Relaxed point defects in Li4Ca4Sb3As (P-62m)

Each is one defect in a periodic cell, named by the atoms that it adds and removes. Nearby atoms may have rearranged, and its site needn't be the most stable one. Unless it was free, the lattice is the bulk crystal's, which may come from another functional.

Ca in place of one As atom (As8Ca37Li36Sb27, charge +3), relaxed in r2SCAN+rVV10:
108
Lattice="0 0 13.4089 14.9336 0 0 7.4668 12.9329 0" pbc="T T T"
Ca 3.709 0.007 2.234
Ca 11.806 0 2.234
Ca 16.494 2.818 2.234
Ca 9.256 3.104 2.232
Ca 12.776 3.821 2.234
Ca 5.267 3.853 2.234
As 11.155 6.389 2.234
Ca 15.594 6.447 2.234
Ca 8.136 6.487 2.234
As 18.616 6.549 2.234
Ca 5.325 9.108 2.234
Ca 12.731 9.068 2.234
Ca 16.762 9.769 2.234
Ca 9.031 10.107 2.234
Sb 7.588 12.931 2.235
Ca 14.719 12.856 2.253
Li 14.073 1.544 4.483
Sb 3.771 2.181 4.473
Sb 11.2 2.154 4.478
Sb 7.453 4.315 4.471
Sb 14.936 4.348 4.495
Li 17.815 5.038 4.483
Li 12.904 6.446 4.481
Li 5.44 6.486 4.481
Li 10.351 7.891 4.483
Sb 7.472 8.583 4.494
Sb 14.922 8.623 4.475
Sb 11.247 10.755 4.472
Sb 18.667 10.776 4.475
Li 6.606 11.386 4.483
Li 1.742 0.001 4.585
Li 10.372 5.019 4.558
Li 17.845 7.904 4.569
Li 9.358 0 4.783
Li 6.517 1.678 4.857
Li 13.979 11.244 4.891
Ca 4.372 0.002 6.738
As 7.481 -0.001 6.69
Ca 9.005 2.682 6.731
Ca 16.507 2.743 6.73
Ca 12.733 3.831 6.726
Ca 8.17 6.446 6.729
As 11.185 6.439 6.713
Ca 15.637 6.484 6.731
As 18.653 6.487 6.713
Ca 5.265 9.1 6.726
Ca 9.042 10.189 6.727
Ca 16.476 10.247 6.733
Sb 7.496 12.931 6.73
Ca 5.229 3.928 6.752
Ca 12.694 8.995 6.756
Ca 19.327 12.93 6.757
Li 1.803 0 8.939
Li 6.594 1.518 8.937
Li 14.063 1.563 8.941
Sb 3.762 2.184 8.939
Sb 11.188 2.168 8.942
Sb 7.462 4.313 8.938
Sb 14.935 4.343 8.938
Li 10.346 4.978 8.94
Li 17.807 5.035 8.939
Li 12.911 6.433 8.939
Li 5.445 6.495 8.939
Li 10.34 7.892 8.939
Li 17.815 7.95 8.94
Sb 7.469 8.588 8.94
Sb 14.93 8.617 8.939
Sb 11.227 10.746 8.938
Sb 18.656 10.762 8.941
Li 6.597 11.367 8.941
Li 14.059 11.411 8.936
Li 16.656 12.931 8.944
Ca 4.372 0.002 11.139
Ca 9.004 2.678 11.148
Ca 16.507 2.745 11.148
Ca 5.232 3.924 11.126
Ca 8.171 6.448 11.149
Ca 15.637 6.483 11.148
Ca 12.697 9 11.122
Ca 16.472 10.25 11.146
Sb 7.499 12.931 11.15
Ca 19.328 12.931 11.124
As 7.476 -0.001 11.183
Ca 12.732 3.833 11.152
As 11.186 6.443 11.165
As 18.654 6.484 11.164
Ca 5.264 9.097 11.152
Ca 9.043 10.187 11.15
Li 6.519 1.669 13.033
Li 13.981 11.253 13
Li 16.817 12.932 13.101
Li 1.742 0.001 13.293
Li 10.372 5.02 13.319
Li 17.844 7.904 13.309
Li 14.074 1.545 13.394
Sb 3.77 2.18 13.404
Sb 11.201 2.155 13.4
Sb 7.453 4.313 13.404
Sb 14.937 4.349 13.382
Li 17.816 5.037 13.395
Li 12.904 6.447 13.397
Li 5.44 6.484 13.397
Li 10.352 7.892 13.395
Sb 7.473 8.583 13.382
Sb 14.92 8.623 13.401
Sb 11.246 10.756 13.404
Sb 18.67 10.774 13.402
Li 6.608 11.385 13.394

Ca in place of one As atom (As8Ca37Li36Sb27, charge -1, atomic moments summing to 0.5 μB), relaxed in r2SCAN+rVV10:
108
Lattice="0 0 13.4089 14.9336 0 0 7.4668 12.9329 0" pbc="T T T"
Li 14.055 1.557 0.001
Li 2.904 5.013 0.006
Li 5.463 6.454 0.019
Li 12.929 6.477 0.019
Li 10.372 7.916 0.005
Li 6.59 11.372 0.001
Ca 9.117 2.788 2.235
Ca 16.504 2.801 2.234
Ca 5.357 3.694 2.235
Ca 12.744 3.841 2.235
Ca 8.179 6.44 2.236
As 3.74 6.457 2.236
As 11.208 6.476 2.236
Ca 15.643 6.482 2.236
Ca 5.276 9.093 2.235
Ca 12.821 9.236 2.236
Ca 9.044 10.132 2.234
Ca 16.595 10.138 2.235
Sb 7.537 12.93 2.234
Ca 11.356 12.93 2.233
Ca 14.759 12.918 2.248
Ca 19.095 12.926 2.235
Li 14.056 1.556 4.469
Sb 3.723 2.194 4.505
Sb 11.248 2.195 4.513
Sb 7.481 4.345 4.503
Sb 14.943 4.356 4.478
Li 2.904 5.012 4.463
Li 10.376 4.999 4.506
Li 5.462 6.455 4.452
Li 12.928 6.476 4.453
Li 10.371 7.917 4.464
Li 17.844 7.928 4.507
Sb 7.476 8.574 4.477
Sb 14.947 8.585 4.502
Sb 11.193 10.737 4.506
Sb 18.718 10.733 4.513
Li 6.59 11.373 4.468
Li 1.745 -0.001 4.551
Li 16.831 12.928 4.622
Li 6.531 1.653 4.731
Li 14 11.275 4.74
Ca 8.985 2.617 6.695
Ca 16.506 2.747 6.721
Ca 5.25 3.895 6.727
Ca 12.739 3.859 6.718
Ca 8.189 6.445 6.716
As 3.736 6.465 6.722
As 11.202 6.464 6.721
Ca 15.657 6.479 6.717
Ca 12.715 9.035 6.727
Ca 5.269 9.074 6.718
Ca 9.043 10.184 6.721
Ca 16.457 10.312 6.696
Sb 7.493 12.93 6.731
Ca 11.882 12.93 6.708
As 14.921 12.93 6.731
Ca 19.31 12.927 6.726
Li 6.607 1.485 8.939
Li 14.052 1.56 8.94
Sb 3.763 2.173 8.94
Sb 11.187 2.17 8.939
Sb 7.481 4.304 8.94
Sb 14.94 4.352 8.94
Li 10.348 4.97 8.941
Li 17.83 5.023 8.941
Li 5.454 6.466 8.939
Li 12.92 6.464 8.939
Li 10.363 7.905 8.941
Li 17.816 7.958 8.941
Sb 7.473 8.577 8.939
Sb 14.948 8.625 8.94
Sb 11.231 10.755 8.94
Sb 18.656 10.758 8.939
Li 6.586 11.368 8.94
Li 14.074 11.443 8.939
Li 9.285 12.931 8.94
Li 16.621 12.931 8.939
Sb 7.493 12.93 11.148
As 14.922 12.93 11.142
Ca 8.984 2.617 11.184
Ca 16.505 2.748 11.158
Ca 5.25 3.893 11.154
Ca 12.738 3.859 11.162
Ca 8.189 6.444 11.164
As 3.735 6.465 11.159
As 11.201 6.464 11.16
Ca 15.656 6.48 11.164
Ca 12.716 9.037 11.153
Ca 5.269 9.073 11.161
Ca 9.042 10.183 11.159
Ca 16.457 10.313 11.183
Ca 11.884 12.93 11.173
Ca 19.309 12.927 11.155
Li 14.002 11.285 13.148
Li 6.533 1.643 13.157
Li 9.213 12.932 13.325
Li 16.823 12.928 13.263
Sb 3.722 2.194 13.374
Sb 11.247 2.196 13.366
Sb 7.48 4.343 13.378
Sb 14.943 4.357 13.401
Li 10.375 5 13.374
Li 17.844 7.927 13.373
Sb 7.476 8.573 13.402
Sb 14.947 8.587 13.379
Sb 11.192 10.736 13.373
Sb 18.717 10.731 13.366

Ca in place of one As atom (As8Ca37Li36Sb27, charge -3), loosely relaxed in r2SCAN+rVV10:
108
Lattice="0 0 13.4089 14.9336 0 0 7.4668 12.9329 0" pbc="T T T"
Li 2.898 5.001 0.01
Li 5.469 6.46 0.028
Li 12.936 6.47 0.026
Li 10.365 7.928 0.008
Ca 9.077 2.78 2.233
Ca 16.521 2.755 2.235
Ca 5.393 3.632 2.235
Ca 12.738 3.824 2.235
Ca 8.176 6.443 2.238
As 3.741 6.457 2.237
As 11.21 6.474 2.237
Ca 15.64 6.485 2.238
Ca 5.269 9.106 2.235
Ca 12.855 9.297 2.235
Ca 16.551 10.149 2.232
Ca 9.058 10.172 2.235
Sb 7.481 12.928 2.233
Ca 11.603 12.927 2.232
Ca 14.855 12.929 2.248
Ca 19.041 12.93 2.236
Li 5.465 6.458 4.442
Li 12.932 6.473 4.442
Li 14.047 1.556 4.474
Sb 3.711 2.201 4.522
Sb 11.242 2.199 4.524
Sb 14.941 4.345 4.477
Sb 7.48 4.365 4.527
Li 2.902 5 4.452
Li 10.369 4.998 4.503
Li 10.369 7.929 4.453
Li 17.836 7.929 4.5
Sb 7.47 8.585 4.475
Sb 14.947 8.564 4.526
Sb 11.179 10.727 4.526
Sb 18.706 10.729 4.522
Li 6.578 11.372 4.473
Li 9.236 12.931 4.512
Li 9.35 -0.001 4.652
Li 6.516 1.661 4.697
Li 13.982 11.267 4.699
Ca 8.956 2.593 6.686
Ca 16.51 2.734 6.721
Ca 5.245 3.892 6.718
Ca 12.727 3.855 6.712
As 3.742 6.461 6.729
Ca 8.196 6.452 6.716
As 11.208 6.465 6.729
Ca 15.663 6.477 6.717
Ca 12.709 9.035 6.719
Ca 5.258 9.074 6.712
Ca 9.04 10.193 6.72
Ca 16.424 10.337 6.685
Sb 7.493 12.931 6.727
Ca 11.932 12.931 6.688
As 14.943 12.93 6.747
Ca 19.306 12.93 6.722
Li 1.83 -0.001 8.942
Li 6.619 1.484 8.945
Li 14.042 1.559 8.936
Sb 3.771 2.168 8.94
Sb 11.179 2.177 8.946
Sb 7.478 4.307 8.94
Sb 14.939 4.344 8.939
Li 2.898 5.01 8.946
Li 10.34 4.968 8.941
Li 5.46 6.466 8.941
Li 12.925 6.462 8.942
Li 10.364 7.917 8.947
Li 17.808 7.96 8.941
Sb 7.471 8.585 8.94
Sb 14.946 8.622 8.936
Sb 11.236 10.762 8.942
Sb 18.645 10.751 8.936
Li 6.574 11.37 8.936
Li 14.085 11.443 8.947
Li 16.623 12.931 8.932
As 7.493 -0.001 11.133
Sb 7.483 12.931 11.148
Ca 4.478 -0.001 11.192
Ca 8.956 2.601 11.195
Ca 16.507 2.733 11.159
Ca 5.242 3.899 11.163
Ca 12.728 3.855 11.167
As 3.735 6.465 11.153
Ca 8.195 6.452 11.164
As 11.198 6.458 11.154
Ca 15.663 6.477 11.164
Ca 12.708 9.024 11.163
Ca 5.257 9.075 11.165
Ca 9.038 10.195 11.16
Ca 16.425 10.331 11.196
Ca 19.295 12.927 11.158
Li 6.521 1.658 13.196
Li 13.987 11.269 13.194
Li 16.807 12.931 13.237
Sb 11.183 10.726 13.348
Li 14.044 1.556 13.407
Sb 3.715 2.202 13.353
Sb 11.244 2.203 13.355
Sb 14.943 4.346 13.403
Sb 7.475 4.366 13.351
Li 10.367 5.006 13.376
Li 17.835 7.922 13.377
Sb 7.471 8.584 13.405
Sb 14.939 8.564 13.355
Sb 18.71 10.725 13.356
Li 6.576 11.372 13.407
Li 9.236 12.93 13.352

Ca in place of one As atom (As8Ca37Li36Sb27, charge +2, atomic moments summing to 0.3 μB), relaxed in r2SCAN+rVV10:
108
Lattice="0 0 13.4089 14.9336 0 0 7.4668 12.9329 0" pbc="T T T"
Sb 11.185 2.158 0.005
Li 5.469 6.471 0.009
Sb 14.936 8.691 0.019
Sb 11.34 10.829 0.04
Sb 0.14 0.021 2.235
Ca 3.588 0.172 2.236
Ca 8.959 2.617 2.235
Ca 16.453 2.902 2.235
Ca 5.27 3.781 2.235
Ca 12.7 3.848 2.235
Ca 8.183 6.419 2.235
As 11.184 6.455 2.234
Ca 15.601 6.489 2.235
As 18.631 6.534 2.235
Ca 12.693 8.963 2.235
Ca 5.365 9.091 2.234
Ca 16.83 9.906 2.234
Ca 9.092 10.128 2.235
Ca 14.199 12.187 2.234
Ca 19.255 12.904 2.235
Sb 14.936 8.689 4.449
Sb 11.34 10.829 4.43
Li 14.051 1.569 4.473
Sb 11.184 2.158 4.464
Sb 3.689 2.256 4.515
Sb 7.457 4.315 4.474
Sb 14.901 4.395 4.489
Li 10.334 4.965 4.479
Li 17.824 5.06 4.486
Li 5.469 6.472 4.46
Li 12.897 6.457 4.485
Li 10.372 7.88 4.475
Li 17.883 7.92 4.55
Sb 7.533 8.583 4.478
Sb 18.756 10.739 4.503
Li 6.635 11.379 4.483
Li 1.731 0.052 4.616
Li 6.49 1.635 4.629
Li 16.751 12.861 4.566
Li 14.035 11.243 5.075
Sb 0.016 0.006 6.733
As 7.51 0.002 6.706
Ca 11.824 0.002 6.721
Ca 4.409 0.06 6.73
Ca 8.976 2.645 6.698
Ca 16.479 2.773 6.739
Ca 12.712 3.841 6.71
Ca 5.24 3.93 6.727
Ca 8.191 6.441 6.714
As 11.197 6.461 6.704
Ca 15.643 6.5 6.717
As 18.662 6.51 6.719
Ca 5.318 9.101 6.727
Ca 9.081 10.213 6.705
Ca 16.542 10.255 6.733
Ca 12.701 9.009 6.762
Li 1.807 0.023 8.938
Li 9.2 0.002 8.942
Li 6.614 1.528 8.939
Li 14.035 1.567 8.94
Sb 3.767 2.209 8.939
Sb 11.173 2.176 8.94
Sb 7.473 4.315 8.94
Sb 14.915 4.367 8.939
Li 10.342 4.976 8.94
Li 17.82 5.053 8.939
Li 12.916 6.438 8.939
Li 5.468 6.497 8.939
Li 10.349 7.905 8.939
Li 17.843 7.957 8.94
Sb 7.516 8.601 8.939
Sb 14.948 8.63 8.939
Sb 11.248 10.776 8.939
Sb 18.692 10.771 8.94
Li 6.606 11.38 8.94
Li 14.09 11.427 8.938
Sb 0.02 0.006 11.146
Ca 4.406 0.059 11.149
Ca 16.479 2.774 11.139
Ca 12.702 9.011 11.116
Ca 16.542 10.255 11.146
As 7.506 0 11.173
Ca 11.827 0.001 11.158
Ca 8.975 2.644 11.182
Ca 12.712 3.843 11.169
Ca 5.241 3.929 11.152
Ca 8.193 6.441 11.165
As 11.199 6.463 11.174
Ca 15.642 6.499 11.161
As 18.662 6.51 11.159
Ca 5.318 9.099 11.151
Ca 9.083 10.211 11.173
Li 14.035 11.243 12.806
Li 6.489 1.634 13.247
Li 1.732 0.052 13.264
Li 17.883 7.92 13.329
Li 16.751 12.859 13.315
Li 14.051 1.569 13.405
Sb 3.688 2.256 13.364
Sb 7.456 4.314 13.406
Sb 14.901 4.394 13.389
Li 10.334 4.965 13.4
Li 17.824 5.061 13.393
Li 12.898 6.458 13.393
Li 10.373 7.88 13.404
Sb 7.535 8.581 13.399
Sb 18.757 10.738 13.374
Li 6.636 11.378 13.395

Ca in place of one As atom (As8Ca37Li36Sb27, charge -2, atomic moments summing to 0.2 μB), relaxed in r2SCAN+rVV10:
108
Lattice="0 0 13.4089 14.9336 0 0 7.4668 12.9329 0" pbc="T T T"
Li 14.051 1.558 -0.001
Li 2.906 5.004 0.014
Li 5.464 6.459 0.025
Li 12.932 6.472 0.025
Li 10.372 7.925 0.013
Li 6.58 11.372 0.001
Ca 9.111 2.822 2.232
Ca 16.517 2.766 2.236
Ca 5.371 3.654 2.238
Ca 12.746 3.833 2.235
As 3.739 6.46 2.236
Ca 8.175 6.452 2.237
As 11.206 6.47 2.236
Ca 15.64 6.469 2.239
Ca 5.273 9.1 2.238
Ca 12.837 9.277 2.239
Ca 9.053 10.163 2.236
Sb 7.493 12.93 2.234
Ca 11.529 12.929 2.243
Ca 19.075 12.924 2.235
Ca 16.581 10.121 2.251
Ca 14.826 12.928 2.256
Li 5.463 6.459 4.447
Li 12.93 6.469 4.447
Li 14.047 1.555 4.469
Sb 3.709 2.201 4.516
Sb 11.239 2.198 4.509
Sb 14.941 4.345 4.476
Sb 7.477 4.367 4.51
Li 2.903 5.005 4.457
Li 10.372 5.004 4.505
Li 10.372 7.924 4.457
Li 17.839 7.924 4.505
Sb 7.475 8.581 4.476
Sb 14.943 8.553 4.513
Sb 11.18 10.729 4.516
Sb 18.719 10.725 4.515
Li 6.584 11.371 4.469
Li 9.224 12.931 4.526
Li 16.819 12.92 4.618
Li 6.51 1.679 4.689
Li 13.988 11.248 4.683
Ca 8.972 2.616 6.685
Ca 16.505 2.738 6.723
Ca 5.243 3.897 6.723
Ca 12.734 3.853 6.714
As 3.736 6.468 6.727
Ca 8.192 6.456 6.718
As 11.202 6.46 6.727
Ca 15.659 6.465 6.718
Ca 12.71 9.032 6.721
Ca 5.264 9.078 6.715
Ca 9.041 10.193 6.722
Ca 16.444 10.316 6.678
Sb 7.481 12.931 6.728
Ca 11.915 12.931 6.687
As 14.95 12.931 6.717
Ca 19.292 12.925 6.723
Li 1.823 -0.001 8.939
Li 6.617 1.488 8.937
Li 14.044 1.557 8.939
Sb 3.77 2.165 8.941
Sb 11.181 2.173 8.939
Sb 7.479 4.31 8.941
Sb 14.939 4.345 8.939
Li 2.901 5.017 8.941
Li 10.344 4.967 8.94
Li 5.453 6.469 8.94
Li 12.92 6.46 8.939
Li 10.367 7.911 8.941
Li 17.81 7.96 8.939
Sb 7.47 8.583 8.94
Sb 14.945 8.62 8.939
Sb 11.237 10.765 8.939
Sb 18.647 10.754 8.938
Li 6.576 11.372 8.939
Li 14.083 11.441 8.935
Li 16.622 12.931 8.936
As 14.952 12.931 11.145
Ca 8.975 2.617 11.193
Ca 16.508 2.739 11.158
Ca 5.245 3.894 11.158
Ca 12.736 3.856 11.162
As 3.734 6.468 11.155
Ca 8.191 6.456 11.161
As 11.201 6.46 11.155
Ca 15.658 6.468 11.161
Ca 12.708 9.033 11.156
Ca 5.26 9.078 11.163
Ca 9.042 10.192 11.157
Ca 16.445 10.315 11.188
Sb 7.485 12.931 11.151
Ca 11.915 12.93 11.188
Ca 19.291 12.927 11.156
Li 6.525 1.668 13.201
Li 13.983 11.259 13.194
Li 9.346 0.007 13.264
Sb 3.717 2.194 13.367
Sb 11.248 2.204 13.365
Sb 14.945 4.35 13.404
Sb 7.476 4.367 13.37
Li 10.373 5.007 13.373
Li 17.839 7.923 13.376
Sb 7.473 8.582 13.403
Sb 14.944 8.568 13.372
Sb 11.182 10.733 13.365
Sb 18.704 10.729 13.369
Li 9.226 12.93 13.353

Ca in place of one Sb atom (As9Ca37Li36Sb26, charge +1, atomic moments summing to 0.5 μB), loosely relaxed in r2SCAN+rVV10:
108
Lattice="0 0 13.4089 14.9336 0 0 7.4668 12.9329 0" pbc="T T T"
Li 10.341 4.995 0
Li 5.452 6.462 0.001
Li 12.917 6.474 0.001
Li 17.808 7.937 0
Ca 4.389 0 2.233
As 7.581 0 2.234
Ca 8.947 2.702 2.234
Ca 1.706 2.952 2.233
Ca 12.767 3.768 2.234
Ca 5.296 3.865 2.234
As 3.716 6.437 2.234
Ca 8.165 6.437 2.234
As 11.185 6.49 2.234
Ca 15.629 6.491 2.234
Ca 12.743 9.073 2.234
Ca 5.292 9.168 2.234
Ca 9.172 10 2.234
Ca 16.422 10.236 2.234
Ca 18.74 12.929 2.234
Ca 14.709 0.016 2.252
Li 6.63 1.492 4.47
Sb 3.805 2.182 4.485
Sb 11.152 2.192 4.489
Sb 7.468 4.315 4.479
Sb 14.934 4.38 4.494
Li 2.917 5.042 4.508
Li 10.341 4.995 4.467
Li 5.451 6.46 4.466
Li 12.917 6.476 4.466
Li 10.381 7.892 4.504
Li 17.808 7.936 4.468
Sb 7.467 8.554 4.492
Sb 14.936 8.618 4.48
Sb 18.616 10.738 4.488
Sb 11.27 10.754 4.484
Li 14.095 11.44 4.47
Li 2.019 0.002 4.569
Li 9.094 0.001 4.555
Li 13.919 1.798 4.686
Li 6.452 11.139 4.674
Sb 0.012 0 6.603
As 7.489 0 6.719
Ca 8.953 2.64 6.722
Ca 1.601 2.757 6.693
Ca 5.275 3.858 6.718
Ca 12.688 3.907 6.736
As 3.727 6.44 6.716
Ca 8.183 6.434 6.721
As 11.193 6.492 6.715
Ca 15.649 6.489 6.722
Ca 5.215 9.033 6.734
Ca 12.73 9.08 6.717
Ca 9.075 10.18 6.691
Ca 16.43 10.299 6.721
Ca 11.95 12.93 6.722
Ca 19.23 12.928 6.696
Li 1.823 0.001 8.941
Li 9.158 0.001 8.938
Li 6.621 1.482 8.939
Li 14.031 1.575 8.935
Sb 3.763 2.166 8.937
Sb 11.182 2.173 8.937
Sb 7.466 4.309 8.937
Sb 14.936 4.334 8.936
Li 2.895 5.004 8.939
Li 10.333 4.997 8.939
Li 5.45 6.45 8.939
Li 12.917 6.489 8.939
Li 10.36 7.929 8.938
Li 17.802 7.935 8.939
Sb 7.469 8.6 8.938
Sb 14.935 8.627 8.938
Sb 11.229 10.768 8.939
Sb 18.648 10.76 8.936
Li 6.564 11.358 8.935
Li 14.087 11.45 8.939
Ca 12.691 3.903 11.141
Ca 20.15 9.039 11.143
As 7.491 -0.001 11.158
Ca 8.954 2.641 11.154
Ca 1.599 2.755 11.184
Ca 5.274 3.859 11.159
As 3.728 6.443 11.16
Ca 8.183 6.436 11.156
As 11.194 6.49 11.16
Ca 15.649 6.486 11.155
Ca 12.729 9.079 11.159
Ca 9.073 10.181 11.185
Ca 16.433 10.299 11.155
Ca 11.95 12.931 11.156
Ca 19.227 12.927 11.179
Sb 0.008 0 11.264
Li 13.922 1.788 13.199
Li 6.456 11.15 13.211
Li 2.012 0.002 13.314
Li 9.094 0.001 13.321
Li 6.631 1.492 13.405
Sb 3.806 2.183 13.391
Sb 11.152 2.191 13.389
Sb 7.468 4.314 13.398
Sb 14.935 4.378 13.384
Li 2.918 5.043 13.368
Li 10.382 7.891 13.372
Sb 7.467 8.557 13.385
Sb 14.936 8.617 13.398
Sb 18.616 10.74 13.39
Sb 11.271 10.753 13.392
Li 14.096 11.439 13.406

Ca in place of one Sb atom (As9Ca37Li36Sb26, charge +3), relaxed in r2SCAN+rVV10:
108
Lattice="0 0 13.4089 14.9336 0 0 7.4668 12.9329 0" pbc="T T T"
Sb 3.726 2.133 0.021
Sb 11.171 2.193 0.007
Sb 18.637 10.74 0.007
Sb 11.193 10.8 0.019
Ca 4.532 0 2.235
As 7.524 0 2.236
Ca 11.627 0.002 2.236
Ca 8.961 2.635 2.235
Ca 16.79 3.34 2.235
Ca 5.324 3.813 2.235
Ca 12.689 3.888 2.235
As 3.659 6.337 2.234
Ca 8.109 6.372 2.235
As 11.126 6.594 2.234
Ca 15.577 6.564 2.235
Ca 5.221 9.042 2.235
Ca 12.792 9.119 2.235
Ca 9.326 9.585 2.235
Ca 16.427 10.298 2.235
Ca 8.178 12.927 2.224
Sb 3.725 2.133 4.449
Sb 11.192 10.801 4.45
Li 9.142 0.001 4.495
Li 6.637 1.472 4.488
Sb 11.172 2.193 4.464
Sb 7.451 4.292 4.485
Sb 14.903 4.371 4.473
Li 10.314 4.995 4.486
Li 5.426 6.431 4.493
Li 12.894 6.503 4.493
Li 17.781 7.937 4.487
Sb 7.435 8.564 4.474
Sb 14.918 8.641 4.485
Sb 18.638 10.74 4.464
Li 14.103 11.462 4.488
Li 13.947 1.705 4.624
Li 17.836 5.073 4.582
Li 10.371 7.859 4.583
Li 21.411 11.227 4.627
Li 2.063 0.001 4.936
As 7.511 0 6.711
Ca 11.732 0 6.706
Sb 14.913 0 6.658
Ca 8.97 2.633 6.719
Ca 16.508 2.777 6.721
Ca 5.255 3.847 6.723
Ca 12.675 3.883 6.732
Ca 8.158 6.433 6.728
As 18.646 6.44 6.716
As 11.181 6.491 6.715
Ca 15.623 6.502 6.729
Ca 20.141 9.048 6.733
Ca 12.722 9.086 6.723
Ca 9.041 10.156 6.721
Ca 16.436 10.3 6.718
Ca 4.542 0.001 6.773
Li 1.828 0 8.944
Li 9.16 0.001 8.939
Li 6.651 1.5 8.939
Li 14.003 1.586 8.938
Sb 3.758 2.169 8.94
Sb 11.173 2.177 8.938
Sb 7.458 4.304 8.939
Sb 14.916 4.346 8.939
Li 10.322 4.991 8.939
Li 17.816 5.017 8.94
Li 5.435 6.447 8.938
Li 12.903 6.487 8.939
Li 10.351 7.916 8.939
Li 17.789 7.941 8.939
Sb 7.449 8.587 8.939
Sb 14.925 8.63 8.939
Sb 11.225 10.764 8.94
Sb 18.638 10.755 8.939
Li 21.468 11.346 8.938
Li 14.117 11.434 8.939
Ca 4.549 0.001 11.106
Ca 12.675 3.882 11.145
Ca 15.624 6.503 11.15
Ca 20.141 9.049 11.145
As 7.516 0 11.17
Ca 11.727 0.001 11.173
Sb 14.909 0 11.222
Ca 8.971 2.635 11.159
Ca 16.507 2.776 11.158
Ca 5.255 3.849 11.156
Ca 8.158 6.433 11.15
As 18.647 6.442 11.162
As 11.18 6.489 11.163
Ca 12.722 9.083 11.156
Ca 9.04 10.156 11.158
Ca 16.437 10.298 11.16
Li 2.07 0 12.93
Li 21.406 11.226 13.249
Li 13.942 1.706 13.251
Li 17.836 5.073 13.297
Li 10.371 7.859 13.296
Li 9.142 0.001 13.384
Li 6.639 1.473 13.391
Sb 7.451 4.293 13.394
Sb 14.904 4.368 13.405
Li 10.314 4.996 13.393
Li 5.426 6.433 13.386
Li 12.894 6.502 13.387
Li 17.782 7.937 13.392
Sb 7.435 8.567 13.405
Sb 14.918 8.641 13.395
Li 14.104 11.461 13.391

Ca in place of one Sb atom (As9Ca37Li36Sb26, charge +5), loosely relaxed in r2SCAN+rVV10:
108
Lattice="0 0 13.4089 14.9336 0 0 7.4668 12.9329 0" pbc="T T T"
Li 6.595 1.523 -0.001
Sb 11.294 2.308 -0.001
Li 5.539 6.847 0.005
Sb 15.009 8.066 0.001
Sb 7.47 8.655 0
Sb 11.265 10.744 0
Sb 18.569 10.79 0.003
Li 9.192 12.884 -0.001
As 7.426 0.033 2.195
Ca 8.941 2.656 2.24
As 3.752 6.375 2.16
Ca 8.111 6.458 2.241
As 11.14 6.471 2.229
Ca 12.706 9.043 2.237
Ca 16.395 10.341 2.242
Sb 22.347 12.883 2.242
Ca 11.728 0.021 2.254
Ca 20.189 9.183 2.273
Ca 9.046 10.18 2.255
Ca 11.858 12.884 2.252
Ca 12.553 3.869 2.383
Ca 1.586 2.513 2.503
Ca 5.301 3.696 2.451
Ca 15.683 6.657 2.654
Sb 14.898 4.322 4.417
Li 9.111 0.019 4.475
Li 6.616 1.454 4.536
Li 13.95 1.491 4.494
Sb 3.762 2.077 4.549
Sb 11.113 2.165 4.481
Sb 7.466 4.324 4.488
Li 2.918 4.964 4.54
Li 10.27 5.003 4.517
Li 5.456 6.474 4.503
Li 12.829 6.505 4.525
Li 10.309 7.92 4.471
Sb 7.432 8.59 4.459
Sb 14.894 8.743 4.531
Sb 11.209 10.728 4.458
Sb 18.603 10.779 4.454
Li 21.461 11.365 4.49
Li 14.037 11.484 4.486
Li 9.228 12.821 4.528
Li 17.845 8.04 4.627
As 7.45 0.032 6.701
Ca 8.928 2.632 6.701
Ca 1.54 2.656 6.7
Ca 5.277 3.833 6.701
Ca 12.634 3.824 6.702
Ca 8.15 6.47 6.702
As 11.177 6.467 6.703
Ca 15.606 6.525 6.703
As 18.637 6.453 6.703
Ca 12.656 9.088 6.702
Ca 20.192 9.141 6.703
Ca 9.014 10.174 6.702
Ca 16.41 10.41 6.703
Ca 11.909 12.84 6.702
Ca 19.199 12.928 6.703
Sb 22.344 12.903 6.703
Li 17.844 8.042 8.776
Li 9.112 0.02 8.928
Li 6.615 1.453 8.866
Li 13.949 1.491 8.91
Sb 3.76 2.076 8.857
Sb 11.112 2.166 8.924
Sb 7.463 4.323 8.917
Li 2.919 4.962 8.865
Li 10.267 5.004 8.888
Li 5.455 6.472 8.9
Li 12.829 6.504 8.878
Li 10.309 7.92 8.935
Sb 7.432 8.588 8.943
Sb 14.892 8.742 8.871
Sb 11.208 10.729 8.947
Sb 18.603 10.779 8.946
Li 21.462 11.365 8.918
Li 14.036 11.484 8.921
Li 9.227 12.822 8.875
Sb 14.897 4.32 8.984
Ca 15.686 6.661 10.749
Ca 1.586 2.513 10.902
Ca 5.305 3.689 10.95
Ca 12.55 3.869 11.02
Ca 20.187 9.18 11.133
Ca 9.045 10.178 11.15
As 7.423 0.036 11.208
Ca 11.729 0.019 11.152
Ca 8.942 2.655 11.164
As 3.754 6.369 11.248
Ca 8.106 6.459 11.165
As 11.138 6.471 11.177
Ca 12.71 9.041 11.169
Ca 16.394 10.34 11.161
Ca 11.855 12.883 11.154
Sb 22.348 12.885 11.164
Li 9.109 0.022 13.405
Li 13.926 1.267 13.407
Sb 3.465 2.339 13.405
Sb 7.357 4.293 13.406
Li 4.711 4.777 13.397
Li 10.263 5.008 13.407
Ca 17.048 5.27 13.407
Li 12.629 6.548 13.407
Li 10.264 7.96 13.407
Li 17.868 8.097 13.406
Li 6.544 11.33 13.407
Li 14.01 11.593 13.407
